Relaxed point defects in PmCrO3 (Pnma)

Each is one defect in a periodic cell, named by the atoms that it adds and removes. Nearby atoms may have rearranged, and its site needn't be the most stable one. Unless it was free, the lattice is the bulk crystal's, which may come from another functional.

One interstitial H atom (Cr4HO12Pm4, net moment 1 μB), relaxed in r2SCAN with the lattice free:
21
Lattice="0.0794 0.0175 5.3731 5.7325 0.0058 0.0833 0.0081 7.6711 0.0252" pbc="T T T"
Pm 5.38 5.724 0.126
O 2.709 1.938 0.518
H 4.362 0.228 1.029
O 1.191 4.213 1.082
O 1.106 7.303 1.071
O 4.047 4.227 1.661
O 4.165 7.355 1.84
O 5.58 1.955 2.253
Pm 2.49 5.756 2.624
Cr 0.108 0.05 2.733
Pm 3.272 2.022 2.805
Cr 5.766 3.868 2.755
O 0.225 5.775 3.185
O 1.74 0.458 3.608
O 1.76 3.545 3.778
O 4.639 3.515 4.364
O 4.7 0.375 4.473
O 3.104 5.76 4.907
Pm 0.482 1.992 5.269
Cr 2.817 7.683 5.305
Cr 2.954 3.873 5.409
